Relaxed structures: Pm-3m SrHg(110) on Fm-3m CaF2(110)

1 cell of SrHg(110) on 1 of CaF2(110), with [001] along [1-10]; the film is strained by −2.8% and −2.8% in the plane and +1.9% along its normal. The learned potential PET-MAD placed the film on the substrate, for up to three pairs of terminations. DFT then relaxed up to 6 Å on each side of the interface, with the rest of the substrate held and the rest of the film rigid, and the same atoms of each slab alone.

The interface (10 Ca, 20 F, 5 Hg and 5 Sr atoms), relaxed in r2SCAN+rVV10:
40
Lattice="3.8374 0 0 0 5.4269 0 0 0 44.8" pbc="T T F"
F 0.003 1.426 6.653
F 0.003 4 6.661
Ca 1.921 2.713 6.841
Ca 0.001 0 8.512
F 1.921 1.349 8.615
F 1.921 4.078 8.617
F 0.001 1.355 10.498
Ca 1.919 2.713 10.534
F 0.001 4.071 10.5
Ca 0 0 12.428
F 1.919 1.357 12.428
F 1.919 4.07 12.428
F 0 1.357 14.347
Ca 1.919 2.713 14.347
F 0 4.07 14.347
Ca 0 0 16.266
F 1.919 1.357 16.266
F 1.919 4.07 16.266
F 0 1.357 18.184
Ca 1.919 2.713 18.184
F 0 4.07 18.184
Ca 0 0.002 20.088
F 1.919 1.358 20.104
F 1.919 4.073 20.104
F 0 1.365 22.004
Ca 1.919 2.718 22.036
F 0 4.07 22.006
Ca 0 0.008 23.866
F 1.919 1.377 23.957
F 1.919 4.067 23.959
Sr 1.918 2.731 26.161
Hg 0 0.035 26.984
Hg 3.837 2.486 29.04
Sr 1.918 5.203 29.556
Sr 1.918 2.502 32.234
Hg 3.836 5.216 32.234
Sr 1.916 5.215 35.018
Hg 0 2.506 35.166
Hg 3.83 5.214 37.725
Sr 1.915 2.501 37.989

The strained slab of Pm-3m SrHg(110) alone (5 Hg and 5 Sr atoms), relaxed in r2SCAN+rVV10:
10
Lattice="3.8374 0 0 0 5.4269 0 0 0 25.6" pbc="T T F"
Sr 1.914 2.608 7.069
Hg 3.833 5.322 7.47
Hg 3.834 2.608 9.873
Sr 1.915 5.322 10.082
Sr 1.915 2.608 12.804
Hg 3.833 5.322 12.804
Sr 1.913 5.32 15.588
Hg 3.835 2.611 15.736
Hg 3.827 5.32 18.296
Sr 1.913 2.607 18.559
